Relaxed crystal structures

TaNi15Sb4 (P4/mmm), relaxed in r2SCAN:
{"group": "P4/mmm", "cell": {"a": 3.68, "c": 18.449}, "sites": [["Ta", "1a", 0, 0, 0], ["Ni", "1c", 0.5, 0.5, 0], ["Ni", "2e", 0, 0.5, 0.5], ["Ni", "2h", 0.5, 0.5, 0.1973], ["Ni", "2h", 0.5, 0.5, 0.3995], ["Ni", "4i", 0, 0.5, 0.0954], ["Ni", "4i", 0, 0.5, 0.2987], ["Sb", "2g", 0, 0, 0.199], ["Sb", "2g", 0, 0, 0.3994]]}
